Relaxed structures from a DFT study of the Si vacancy at the C core of the basal 90° Shockley partial in SiC (P63mc)

They can include metastable forms and reference structures, such as a clean host or a free molecule. Learned potentials proposed many of the starting structures, and made any amorphous part.

The defect in the dipole's cell (C448Si447, charge +2), relaxed in r2SCAN:
895
Lattice="19.5527 -20.1928 -1.5565 17.7566 20.1928 1.5522 0 0 12.3107" pbc="T T T"
C 17.582 -17.965 -0.023
Si 19.368 -17.34 -0.022
C 19.453 -15.448 -0.019
Si 15.937 -14.797 -0.015
Si 21.237 -14.818 -0.02
C 15.969 -12.906 -0.014
C 21.281 -12.918 -0.018
Si 14.204 -12.28 -0.012
Si 19.509 -12.286 -0.016
Si 24.848 -12.304 -0.024
C 14.205 -10.405 -0.01
C 19.519 -10.394 -0.014
C 24.864 -10.396 -0.017
Si 12.431 -9.802 -0.006
Si 17.741 -9.766 -0.012
Si 23.081 -9.752 -0.016
Si 28.431 -9.76 -0.018
C 12.415 -7.926 -0.003
C 17.718 -7.872 -0.011
C 23.074 -7.842 -0.013
C 28.443 -7.833 -0.012
Si 8.888 -7.377 -0.012
Si 14.175 -7.29 -0.006
Si 19.489 -7.239 -0.012
Si 24.857 -7.196 -0.012
Si 30.236 -7.205 -0.02
C 8.895 -5.505 -0.018
C 14.131 -5.408 -0.002
C 19.431 -5.349 -0.012
C 24.827 -5.284 -0.008
C 30.264 -5.289 -0.025
Si 10.667 -4.913 -0.011
Si 5.417 -4.808 -0.018
Si 15.876 -4.749 -0.008
Si 21.198 -4.704 -0.014
Si 32.086 -4.689 -0.015
Si 26.618 -4.617 0.027
C 10.651 -3.008 -0.014
C 5.531 -2.899 -0.029
C 15.762 -2.854 -0.005
Si 8.9 -2.782 -0.035
C 21.075 -2.809 -0.018
C 32.171 -2.784 -0.021
Si 13.983 -2.252 -0.005
Si 3.817 -2.228 -0.006
Si 19.256 -2.196 -0.014
Si 24.636 -2.114 0.007
Si 30.379 -2.108 -0.033
C 13.679 -0.37 -0.029
C 4.139 -0.339 0.022
C 19.031 -0.311 -0.014
C 36.033 -0.301 -0.021
C 26.561 -2.683 0.087
Si 6.023 0.262 0.063
Si 27.165 0.536 0.367
Si 25.071 0.534 1.399
C 20.231 -17.978 1.519
Si 22.029 -17.355 1.519
C 22.116 -15.462 1.519
C 16.806 -15.433 1.522
Si 18.582 -14.808 1.521
Si 23.909 -14.837 1.514
C 13.323 -12.885 1.527
C 18.622 -12.912 1.523
C 23.95 -12.932 1.517
Si 16.855 -12.283 1.524
Si 22.173 -12.289 1.52
C 11.547 -10.415 1.532
C 16.859 -10.398 1.526
C 22.189 -10.391 1.523
C 27.537 -10.41 1.521
Si 9.772 -9.817 1.535
Si 15.085 -9.781 1.529
Si 20.406 -9.759 1.525
Si 25.758 -9.751 1.522
C 9.766 -7.946 1.534
C 15.063 -7.895 1.53
C 20.389 -7.859 1.526
C 25.761 -7.831 1.526
Si 11.532 -7.337 1.537
Si 16.825 -7.258 1.528
Si 22.166 -7.223 1.526
Si 27.549 -7.186 1.532
C 6.243 -5.467 1.531
C 11.508 -5.458 1.541
C 16.769 -5.37 1.529
C 22.115 -5.328 1.527
C 27.558 -5.268 1.543
Si 8.008 -4.952 1.531
Si 13.246 -4.789 1.533
Si 18.524 -4.725 1.527
Si 23.89 -4.674 1.529
Si 29.387 -4.656 1.529
C 8.034 -3.089 1.492
C 2.912 -2.862 1.529
C 13.145 -2.89 1.533
C 18.399 -2.83 1.526
C 23.768 -2.78 1.53
C 29.458 -2.759 1.529
Si 6.348 -2.36 1.547
Si 11.379 -2.313 1.541
Si 16.599 -2.216 1.531
Si 21.93 -2.173 1.526
Si 33.126 -2.173 1.521
C 11.053 -0.421 1.503
C 1.373 -0.313 1.523
C 16.341 -0.331 1.532
C 21.675 -0.291 1.523
C 33.371 -0.281 1.492
Si 3.179 0.31 1.527
Si 14.512 0.285 1.536
Si 19.874 0.329 1.53
Si 35.172 0.337 1.511
Si 29.928 0.393 1.519
C 8.953 2.111 1.469
C 3.352 2.198 1.533
C 14.36 2.174 1.532
C 19.711 2.221 1.533
C 24.904 2.387 1.547
Si 5.162 2.81 1.534
Si 10.764 2.783 1.509
Si 16.141 2.821 1.532
Si 21.459 2.865 1.534
Si 31.857 2.892 1.539
C 5.242 4.702 1.529
C 10.678 4.662 1.527
C 16.055 4.71 1.534
C 21.386 4.751 1.541
C 31.919 4.778 1.54
Si 7.045 5.312 1.51
Si 12.467 5.32 1.532
Si 17.83 5.356 1.536
Si 23.14 5.403 1.549
Si 28.422 5.454 1.547
C 7.074 7.227 1.525
C 12.438 7.224 1.536
C 17.792 7.251 1.539
C 23.113 7.284 1.548
C 28.422 7.321 1.544
Si 10.651 7.854 1.533
Si 16.008 7.871 1.538
Si 21.336 7.886 1.544
C 10.655 9.769 1.538
C 16.005 9.765 1.54
C 21.326 9.766 1.544
C 26.642 9.776 1.547
Si 14.228 10.402 1.54
Si 19.556 10.398 1.543
Si 24.865 10.377 1.546
C 14.255 12.308 1.543
C 19.575 12.292 1.544
C 24.866 12.253 1.545
Si 16.044 12.932 1.543
Si 21.347 12.902 1.545
C 16.106 14.827 1.545
C 21.402 14.792 1.544
Si 17.902 15.454 1.545
C 18.026 17.352 1.543
Si 16.271 17.997 1.542
Si 27.662 -2.093 1.603
Si 9.368 0.317 1.573
C 30.082 2.287 1.554
Si 26.657 2.989 1.599
C 26.659 4.846 1.573
Si 26.647 7.91 1.552
C 6.748 -0.527 1.745
C 28.156 -0.239 1.732
C 8.215 -0.584 2.55
Si 8.801 -2.385 2.999
Si 24.677 -2.118 3.039
C 24.399 -0.236 2.995
C 30.825 -0.249 3.009
Si 22.543 0.361 3.041
Si 32.57 0.359 3.045
Si 7.892 2.758 3.018
C 7.942 4.653 3.035
C 17.578 -17.965 3.059
Si 19.366 -17.34 3.06
C 19.452 -15.448 3.06
Si 15.947 -14.784 3.062
Si 21.237 -14.818 3.059
C 15.975 -12.898 3.064
C 21.281 -12.918 3.06
Si 14.206 -12.281 3.067
Si 19.508 -12.286 3.062
Si 24.849 -12.304 3.056
C 14.205 -10.406 3.068
C 19.519 -10.394 3.064
C 24.865 -10.397 3.061
Si 12.431 -9.801 3.069
Si 17.741 -9.767 3.065
Si 23.082 -9.752 3.062
Si 28.43 -9.76 3.063
C 12.416 -7.927 3.068
C 17.718 -7.873 3.066
C 23.075 -7.843 3.064
C 28.442 -7.833 3.072
Si 8.882 -7.36 3.075
Si 14.175 -7.289 3.066
Si 19.488 -7.24 3.065
Si 24.858 -7.197 3.065
Si 30.236 -7.206 3.073
C 8.882 -5.494 3.07
C 14.129 -5.406 3.065
C 19.43 -5.35 3.066
C 24.83 -5.288 3.065
C 30.267 -5.29 3.08
Si 5.402 -4.821 3.084
Si 10.62 -4.846 3.07
Si 15.873 -4.748 3.067
Si 21.196 -4.706 3.065
Si 32.093 -4.697 3.071
Si 26.622 -4.62 3.072
C 5.493 -2.938 3.088
C 10.565 -2.942 3.066
C 15.754 -2.852 3.066
C 21.069 -2.813 3.064
C 32.192 -2.802 3.073
C 26.569 -2.687 3.074
Si 13.968 -2.254 3.075
Si 3.781 -2.241 3.079
Si 19.252 -2.197 3.066
Si 30.418 -2.112 3.065
C 13.644 -0.372 3.101
C 3.964 -0.343 3.083
C 19.014 -0.314 3.06
C 36.015 -0.301 3.061
Si 0.513 0.324 3.071
Si 5.734 0.257 3.113
Si 17.21 0.312 3.067
C 6.049 2.143 3.056
C 11.641 2.12 3.075
C 17.05 2.203 3.069
C 22.344 2.248 3.075
C 32.712 2.254 3.071
C 27.523 2.376 3.145
Si 13.446 2.787 3.077
Si 18.812 2.843 3.07
Si 24.063 2.929 3.097
Si 34.486 2.869 3.069
Si 29.274 2.996 3.09
C 13.365 4.679 3.072
C 18.729 4.73 3.075
C 24.023 4.802 3.099
C 29.296 4.85 3.081
Si 9.75 5.287 3.066
Si 15.151 5.337 3.075
Si 20.492 5.374 3.079
Si 25.777 5.443 3.107
Si 31.067 5.433 3.079
C 9.753 7.207 3.072
C 15.116 7.238 3.077
C 20.456 7.263 3.082
C 25.765 7.312 3.094
Si 7.974 7.867 3.069
Si 13.329 7.862 3.078
Si 18.678 7.879 3.079
Si 23.989 7.901 3.088
Si 29.308 7.911 3.084
C 13.33 9.766 3.08
C 18.67 9.767 3.081
C 23.98 9.772 3.085
Si 11.552 10.419 3.078
Si 16.897 10.4 3.08
Si 22.205 10.386 3.084
C 11.57 12.342 3.082
C 16.922 12.299 3.082
C 22.212 12.269 3.084
Si 18.701 12.921 3.084
Si 23.98 12.852 3.084
Si 13.369 12.951 3.081
C 18.764 14.813 3.084
C 13.419 14.851 3.081
Si 20.545 15.433 3.084
Si 15.23 15.469 3.083
C 15.343 17.367 3.081
Si 18.927 17.984 3.081
Si 11.792 0.231 3.156
Si 27.874 0.562 3.439
Si 8.265 0.226 4.332
Si 29.972 0.538 4.468
C 8.76 2.081 4.521
C 20.234 -17.976 4.6
Si 22.031 -17.352 4.602
C 22.117 -15.46 4.598
C 16.804 -15.435 4.601
Si 18.581 -14.809 4.601
Si 23.912 -14.837 4.594
C 13.319 -12.891 4.606
C 18.622 -12.912 4.601
C 23.951 -12.933 4.596
Si 16.855 -12.283 4.604
Si 22.174 -12.29 4.599
C 11.546 -10.411 4.608
C 16.858 -10.398 4.605
C 22.189 -10.392 4.601
C 27.536 -10.414 4.6
Si 9.771 -9.811 4.613
Si 15.084 -9.779 4.606
Si 20.407 -9.758 4.602
Si 25.759 -9.752 4.601
C 9.763 -7.939 4.613
C 15.061 -7.892 4.606
C 20.391 -7.858 4.604
C 25.76 -7.83 4.605
Si 11.53 -7.333 4.602
Si 16.824 -7.258 4.605
Si 22.169 -7.221 4.603
Si 27.544 -7.178 4.61
C 6.257 -5.455 4.616
C 11.509 -5.464 4.593
C 16.767 -5.37 4.605
C 22.122 -5.323 4.603
C 27.535 -5.244 4.622
Si 8.014 -4.872 4.604
Si 13.25 -4.803 4.606
Si 18.523 -4.725 4.604
Si 23.901 -4.667 4.602
Si 29.341 -4.604 4.605
C 8.047 -3.009 4.574
C 2.911 -2.858 4.627
C 13.172 -2.919 4.604
C 18.396 -2.831 4.604
C 23.803 -2.765 4.593
C 29.34 -2.631 4.601
Si 11.413 -2.367 4.628
Si 6.364 -2.289 4.623
Si 16.597 -2.218 4.607
Si 21.942 -2.171 4.595
Si 33.137 -2.174 4.604
C 6.536 -0.389 4.648
C 1.358 -0.313 4.623
C 16.36 -0.332 4.607
C 21.677 -0.291 4.57
C 33.373 -0.282 4.601
Si 3.157 0.309 4.639
Si 14.544 0.286 4.624
Si 19.876 0.329 4.588
Si 35.171 0.337 4.609
Si 25.111 0.387 4.594
C 3.355 2.197 4.617
C 14.372 2.175 4.61
C 19.707 2.221 4.606
C 24.951 2.286 4.628
C 30.14 2.389 4.618
Si 10.661 2.69 4.599
Si 5.17 2.809 4.612
Si 16.147 2.823 4.61
Si 21.453 2.866 4.61
Si 31.891 2.934 4.613
C 10.641 4.615 4.606
C 5.245 4.702 4.607
C 16.058 4.711 4.613
C 21.384 4.752 4.617
C 26.657 4.833 4.648
C 31.939 4.807 4.616
Si 7.048 5.308 4.598
Si 12.444 5.296 4.611
Si 17.832 5.357 4.615
Si 23.133 5.416 4.626
Si 28.421 5.444 4.63
C 7.076 7.224 4.607
C 12.429 7.212 4.613
C 17.793 7.252 4.618
C 23.109 7.293 4.626
C 28.421 7.314 4.625
Si 10.649 7.856 4.613
Si 16.009 7.871 4.617
Si 21.334 7.89 4.623
Si 26.648 7.911 4.631
C 10.655 9.77 4.616
C 16.005 9.765 4.619
C 21.325 9.769 4.623
C 26.641 9.777 4.627
Si 14.229 10.405 4.619
Si 19.554 10.398 4.621
Si 24.864 10.38 4.625
C 14.254 12.311 4.62
C 19.572 12.29 4.623
C 24.864 12.256 4.624
Si 16.044 12.932 4.622
Si 21.343 12.898 4.625
C 16.105 14.827 4.623
C 21.39 14.783 4.626
Si 17.901 15.455 4.625
C 18.024 17.354 4.625
Si 16.266 17.996 4.622
Si 27.378 -2.064 4.669
Si 26.663 2.971 4.672
C 10.97 -0.534 4.787
C 26.888 -0.232 4.793
C 9.439 -0.566 5.463
Si 8.992 -2.372 6.027
C 17.582 -17.964 6.136
Si 19.369 -17.339 6.139
C 19.454 -15.447 6.139
Si 15.936 -14.797 6.14
Si 21.239 -14.818 6.138
C 15.969 -12.906 6.141
C 21.282 -12.918 6.138
Si 14.204 -12.28 6.143
Si 19.509 -12.286 6.139
Si 24.852 -12.311 6.137
C 14.204 -10.405 6.144
C 19.519 -10.394 6.141
C 24.866 -10.401 6.139
Si 12.431 -9.8 6.145
Si 17.741 -9.766 6.142
Si 23.083 -9.754 6.14
Si 28.431 -9.762 6.139
C 12.415 -7.925 6.142
C 17.718 -7.872 6.143
C 23.075 -7.844 6.142
C 28.443 -7.834 6.144
Si 14.173 -7.29 6.145
Si 19.489 -7.24 6.142
Si 24.857 -7.196 6.144
Si 30.236 -7.206 6.136
C 8.888 -5.469 6.145
C 14.129 -5.409 6.146
C 19.432 -5.349 6.142
C 24.828 -5.285 6.148
C 30.264 -5.289 6.131
Si 10.652 -4.895 6.147
Si 15.873 -4.75 6.145
Si 21.198 -4.705 6.141
Si 32.086 -4.689 6.14
C 10.658 -3.063 6.145
C 15.759 -2.857 6.146
C 21.077 -2.809 6.136
C 32.172 -2.784 6.134
Si 19.258 -2.197 6.139
Si 30.379 -2.108 6.122
C 19.038 -0.312 6.137
C 24.223 -0.26 6.097
C 36.027 -0.302 6.146
C 30.648 -0.217 6.075
Si 17.227 0.312 6.144
Si 22.478 0.352 6.121
Si 32.503 0.37 6.119
C 11.65 2.106 6.137
C 17.054 2.203 6.148
C 22.335 2.247 6.145
Si 7.902 2.731 6.109
Si 13.442 2.788 6.143
Si 18.815 2.842 6.149
C 7.949 4.639 6.136
C 13.365 4.679 6.147
Si 9.749 5.281 6.145
C 9.754 7.203 6.15
Si 8.879 -7.339 6.151
Si 5.428 -4.785 6.158
Si 26.618 -4.617 6.182
C 5.539 -2.894 6.175
C 26.561 -2.683 6.242
Si 13.976 -2.258 6.151
Si 3.813 -2.225 6.171
Si 24.636 -2.114 6.162
C 13.713 -0.371 6.171
C 4.028 -0.33 6.188
Si 11.888 0.213 6.212
Si 0.513 0.326 6.163
Si 5.854 0.285 6.204
C 6.059 2.168 6.155
C 32.7 2.255 6.15
C 27.509 2.353 6.224
Si 24.058 2.933 6.15
Si 29.265 2.944 6.172
Si 34.481 2.867 6.152
C 18.73 4.73 6.154
C 24.02 4.804 6.157
C 29.289 4.818 6.167
Si 15.149 5.336 6.15
Si 20.493 5.374 6.158
Si 25.776 5.441 6.18
Si 31.06 5.422 6.157
C 15.115 7.237 6.154
C 20.457 7.265 6.161
C 25.764 7.31 6.17
Si 7.975 7.861 6.151
Si 13.328 7.858 6.153
Si 18.678 7.88 6.159
Si 23.989 7.903 6.166
Si 29.307 7.915 6.161
C 13.331 9.762 6.156
C 18.671 9.768 6.161
C 23.981 9.774 6.165
Si 11.554 10.414 6.157
Si 16.897 10.401 6.159
Si 22.208 10.392 6.162
C 11.576 12.33 6.16
C 16.922 12.3 6.161
C 22.218 12.275 6.163
Si 13.372 12.949 6.162
Si 18.702 12.922 6.163
Si 23.987 12.867 6.166
C 13.425 14.848 6.164
C 18.764 14.815 6.166
Si 20.547 15.436 6.171
Si 15.233 15.468 6.163
C 15.35 17.366 6.165
Si 18.924 17.984 6.173
Si 27.165 0.536 6.522
Si 9.09 0.168 7.262
Si 25.07 0.534 7.554
C 8.909 2.043 7.613
C 20.237 -17.975 7.68
Si 22.038 -17.353 7.681
C 22.118 -15.461 7.679
C 16.805 -15.432 7.677
Si 18.581 -14.806 7.676
Si 23.913 -14.843 7.675
C 13.323 -12.884 7.682
C 18.621 -12.911 7.678
C 23.951 -12.937 7.676
Si 16.854 -12.282 7.679
Si 22.174 -12.29 7.677
C 11.548 -10.413 7.686
C 16.859 -10.398 7.68
C 22.19 -10.392 7.679
C 27.539 -10.414 7.677
Si 9.772 -9.815 7.686
Si 15.084 -9.781 7.683
Si 20.406 -9.76 7.68
Si 25.76 -9.754 7.678
C 9.767 -7.946 7.681
C 15.062 -7.895 7.683
C 20.389 -7.86 7.681
C 25.762 -7.833 7.681
Si 11.536 -7.344 7.685
Si 16.825 -7.259 7.682
Si 22.166 -7.224 7.681
Si 27.549 -7.187 7.687
C 11.517 -5.485 7.688
C 6.299 -5.405 7.692
C 16.769 -5.372 7.682
C 22.115 -5.329 7.682
C 27.558 -5.268 7.698
Si 8.074 -4.802 7.689
Si 13.246 -4.798 7.684
Si 18.525 -4.726 7.681
Si 23.89 -4.674 7.684
Si 29.387 -4.656 7.684
C 2.923 -2.853 7.703
C 8.197 -2.86 7.705
C 13.159 -2.904 7.687
C 18.404 -2.832 7.679
C 23.768 -2.78 7.685
C 29.457 -2.759 7.684
Si 11.382 -2.345 7.686
Si 6.473 -2.238 7.684
Si 16.607 -2.218 7.682
Si 21.931 -2.174 7.681
Si 33.125 -2.173 7.678
C 10.975 -0.473 7.721
C 6.866 -0.383 7.658
C 1.379 -0.31 7.707
C 16.379 -0.332 7.686
C 21.677 -0.291 7.677
C 33.37 -0.281 7.651
Si 3.189 0.314 7.717
Si 14.568 0.284 7.695
Si 19.878 0.329 7.684
Si 35.17 0.338 7.674
Si 29.927 0.393 7.674
C 3.358 2.203 7.699
C 14.368 2.174 7.685
C 19.712 2.221 7.688
C 30.081 2.287 7.71
C 24.904 2.387 7.702
Si 10.719 2.728 7.669
Si 5.17 2.816 7.689
Si 16.144 2.823 7.686
Si 21.46 2.865 7.689
Si 31.856 2.892 7.694
C 10.665 4.634 7.681
C 5.245 4.705 7.69
C 16.056 4.711 7.69
C 21.387 4.751 7.697
C 26.659 4.846 7.728
C 31.919 4.779 7.695
Si 7.055 5.289 7.684
Si 12.454 5.306 7.686
Si 17.83 5.357 7.692
Si 23.14 5.404 7.705
Si 28.421 5.455 7.702
C 7.079 7.213 7.692
C 12.434 7.216 7.691
C 17.791 7.252 7.696
C 23.113 7.285 7.704
C 28.421 7.322 7.699
Si 10.649 7.85 7.691
Si 16.007 7.87 7.694
Si 21.337 7.891 7.701
Si 26.646 7.912 7.707
C 10.655 9.767 7.695
C 16.005 9.765 7.697
C 21.329 9.773 7.702
C 26.64 9.777 7.702
Si 14.228 10.401 7.697
Si 19.558 10.401 7.699
Si 24.866 10.387 7.704
C 14.255 12.308 7.7
C 19.58 12.296 7.701
C 24.868 12.263 7.703
Si 16.044 12.932 7.7
Si 21.354 12.91 7.702
C 16.106 14.827 7.703
C 21.41 14.798 7.707
Si 17.901 15.455 7.706
C 18.024 17.353 7.711
Si 16.269 17.997 7.705
Si 27.661 -2.093 7.758
Si 26.657 2.989 7.755
C 28.155 -0.239 7.887
C 17.577 -17.963 9.213
Si 19.365 -17.336 9.214
C 19.45 -15.445 9.215
Si 15.946 -14.783 9.218
Si 21.235 -14.816 9.214
C 15.975 -12.898 9.219
C 21.279 -12.917 9.215
Si 14.207 -12.282 9.223
Si 19.507 -12.285 9.217
Si 24.852 -12.31 9.212
C 14.206 -10.407 9.223
C 19.518 -10.394 9.219
C 24.867 -10.4 9.216
Si 12.433 -9.804 9.225
Si 17.74 -9.767 9.221
Si 23.083 -9.754 9.218
Si 28.432 -9.761 9.218
C 12.419 -7.932 9.224
C 17.717 -7.873 9.222
C 23.075 -7.844 9.22
C 28.443 -7.833 9.226
Si 8.887 -7.359 9.214
Si 14.176 -7.292 9.222
Si 19.488 -7.241 9.221
Si 24.858 -7.198 9.22
Si 30.236 -7.206 9.228
C 8.901 -5.493 9.214
C 14.134 -5.411 9.22
C 19.43 -5.351 9.221
C 24.83 -5.288 9.22
C 30.266 -5.29 9.236
Si 10.654 -4.886 9.224
Si 5.437 -4.774 9.225
Si 15.877 -4.75 9.221
Si 21.196 -4.707 9.22
Si 32.092 -4.696 9.226
Si 26.621 -4.62 9.227
C 10.668 -3.037 9.244
C 5.574 -2.865 9.228
C 15.767 -2.856 9.22
C 21.07 -2.814 9.219
C 32.19 -2.802 9.229
C 26.569 -2.687 9.229
Si 13.986 -2.255 9.218
Si 3.84 -2.219 9.229
Si 19.255 -2.199 9.221
Si 24.677 -2.118 9.194
Si 30.416 -2.112 9.221
C 13.699 -0.373 9.223
C 4.119 -0.329 9.235
C 19.025 -0.315 9.217
C 36.019 -0.299 9.224
C 24.399 -0.236 9.151
C 30.823 -0.249 9.165
Si 11.854 0.208 9.203
Si 0.522 0.327 9.24
Si 5.983 0.285 9.203
Si 17.227 0.311 9.223
Si 22.542 0.361 9.197
Si 32.567 0.36 9.202
C 11.65 2.1 9.214
C 6.081 2.158 9.209
C 17.055 2.203 9.224
C 22.344 2.248 9.23
C 32.711 2.255 9.227
Si 7.924 2.65 9.179
Si 13.444 2.784 9.224
Si 18.815 2.844 9.225
Si 34.484 2.871 9.225
Si 29.274 2.997 9.245
C 7.966 4.588 9.217
C 13.364 4.674 9.226
C 18.73 4.731 9.23
C 29.296 4.85 9.236
Si 9.752 5.263 9.22
Si 15.149 5.335 9.229
Si 20.493 5.375 9.234
Si 31.067 5.433 9.234
C 9.754 7.192 9.229
C 15.114 7.236 9.233
C 20.457 7.265 9.237
C 25.765 7.312 9.249
Si 7.978 7.859 9.228
Si 13.326 7.855 9.232
Si 18.679 7.881 9.235
Si 23.989 7.904 9.243
Si 29.308 7.913 9.239
C 13.329 9.762 9.235
C 18.672 9.77 9.237
C 23.983 9.775 9.24
Si 11.552 10.417 9.234
Si 16.898 10.402 9.236
Si 22.215 10.401 9.239
C 11.57 12.341 9.238
C 16.925 12.301 9.238
C 22.232 12.292 9.241
Si 18.706 12.925 9.239
Si 24.006 12.894 9.241
Si 13.369 12.951 9.237
C 18.769 14.817 9.243
C 13.418 14.851 9.237
Si 20.554 15.443 9.245
Si 15.229 15.469 9.24
C 15.341 17.368 9.24
C 27.522 2.376 9.3
Si 24.063 2.929 9.252
C 24.023 4.802 9.254
Si 25.777 5.443 9.262
Si 18.934 17.987 9.251
Si 9.018 -2.313 9.383
Si 27.873 0.563 9.594
C 9.474 -0.627 10.427
Si 29.97 0.538 10.623
C 20.236 -17.975 10.748
Si 22.034 -17.353 10.749
C 22.117 -15.461 10.75
Si 23.911 -14.841 10.746
C 23.95 -12.935 10.749
Si 8.01 -4.95 10.737
C 8.062 -3.098 10.745
C 23.802 -2.765 10.749
Si 11.463 -2.368 10.749
C 10.983 -0.512 10.707
C 21.678 -0.292 10.728
C 8.451 0.289 10.714
Si 19.876 0.329 10.747
Si 25.111 0.387 10.75
Si 10.679 2.636 10.748
C 16.802 -15.434 10.756
Si 18.579 -14.807 10.756
C 13.32 -12.891 10.761
C 18.621 -12.912 10.757
Si 16.854 -12.282 10.759
Si 22.174 -12.29 10.753
C 11.549 -10.413 10.764
C 16.858 -10.398 10.761
C 22.189 -10.392 10.756
C 27.537 -10.413 10.753
Si 9.773 -9.818 10.763
Si 15.084 -9.779 10.762
Si 20.407 -9.758 10.758
Si 25.759 -9.751 10.755
C 9.768 -7.948 10.758
C 15.061 -7.893 10.763
C 20.391 -7.858 10.759
C 25.761 -7.83 10.76
Si 11.538 -7.348 10.763
Si 16.824 -7.258 10.761
Si 22.168 -7.22 10.758
Si 27.544 -7.177 10.765
C 6.251 -5.472 10.76
C 11.525 -5.479 10.763
C 16.767 -5.37 10.762
C 22.121 -5.323 10.759
C 27.535 -5.244 10.777
Si 13.265 -4.809 10.762
Si 18.524 -4.726 10.76
Si 23.901 -4.667 10.757
Si 29.341 -4.604 10.761
C 13.203 -2.922 10.769
C 2.929 -2.849 10.763
C 18.399 -2.832 10.76
C 29.34 -2.631 10.756
Si 6.456 -2.25 10.766
Si 16.602 -2.218 10.762
Si 21.942 -2.171 10.752
Si 33.136 -2.174 10.759
Si 27.377 -2.064 10.824
C 1.413 -0.31 10.772
C 6.931 -0.293 10.767
C 16.369 -0.333 10.761
C 33.37 -0.282 10.756
Si 3.248 0.309 10.78
Si 14.557 0.284 10.756
Si 35.168 0.339 10.763
C 8.755 1.859 10.77
C 3.38 2.196 10.775
C 14.377 2.175 10.759
C 19.707 2.221 10.763
C 24.95 2.286 10.784
C 30.139 2.389 10.773
Si 5.198 2.791 10.771
Si 16.15 2.823 10.762
Si 21.453 2.866 10.766
Si 31.889 2.935 10.768
Si 26.663 2.971 10.828
C 10.633 4.58 10.759
C 5.255 4.688 10.769
C 16.059 4.711 10.766
C 21.384 4.752 10.772
C 26.657 4.833 10.803
C 31.938 4.808 10.771
Si 7.06 5.285 10.751
Si 12.442 5.282 10.763
Si 17.832 5.357 10.769
Si 23.133 5.417 10.781
Si 28.421 5.444 10.785
C 7.08 7.21 10.761
C 12.426 7.202 10.769
C 17.793 7.252 10.772
C 23.109 7.293 10.78
C 28.422 7.314 10.78
Si 10.648 7.85 10.765
Si 16.009 7.871 10.771
Si 21.335 7.893 10.775
Si 26.648 7.91 10.785
C 10.655 9.767 10.771
C 16.006 9.766 10.773
C 21.328 9.773 10.774
C 26.642 9.775 10.779
Si 14.229 10.404 10.772
Si 19.558 10.403 10.775
Si 24.866 10.382 10.777
C 14.255 12.311 10.775
C 19.582 12.298 10.777
C 24.87 12.258 10.777
Si 16.044 12.933 10.776
Si 21.357 12.913 10.778
C 16.106 14.828 10.778
C 21.417 14.806 10.78
Si 17.902 15.457 10.78
C 18.024 17.355 10.784
Si 16.267 17.998 10.78
C 26.888 -0.232 10.949
C 30.647 -0.217 12.23
C 24.223 -0.26 12.254
Si 11.857 0.236 12.254
Si 0.523 0.327 12.298
Si 17.215 0.311 12.303
Si 22.478 0.352 12.278
Si 32.501 0.37 12.273
C 6.095 2.146 12.34
C 11.667 2.119 12.284
C 17.051 2.203 12.305
C 22.335 2.247 12.301
C 32.699 2.256 12.305
Si 7.918 2.708 12.277
Si 13.457 2.791 12.292
Si 18.814 2.841 12.305
Si 24.058 2.933 12.306
Si 29.265 2.944 12.328
Si 34.48 2.868 12.306
C 7.959 4.62 12.288
C 13.369 4.68 12.303
C 18.73 4.729 12.309
C 24.02 4.804 12.312
C 29.289 4.818 12.322
Si 9.753 5.276 12.292
Si 15.152 5.338 12.304
Si 20.493 5.373 12.312
Si 25.776 5.44 12.336
Si 31.06 5.421 12.312
C 9.754 7.199 12.303
C 15.116 7.237 12.308
C 20.457 7.264 12.314
C 25.765 7.31 12.325
Si 7.975 7.863 12.3
Si 13.329 7.857 12.305
Si 18.678 7.88 12.312
Si 23.989 7.901 12.32
Si 29.308 7.913 12.317
C 13.331 9.761 12.309
C 18.672 9.769 12.313
C 23.981 9.773 12.317
Si 11.554 10.413 12.31
Si 16.898 10.402 12.313
Si 22.207 10.388 12.316
C 11.576 12.33 12.315
C 16.925 12.301 12.314
C 22.215 12.271 12.317
Si 13.372 12.949 12.316
Si 18.705 12.925 12.315
Si 23.982 12.852 12.314
C 13.424 14.848 12.319
C 18.77 14.817 12.317
Si 20.554 15.444 12.316
Si 15.232 15.468 12.317
C 15.347 17.366 12.318
Si 18.94 17.988 12.318
C 27.509 2.353 12.379
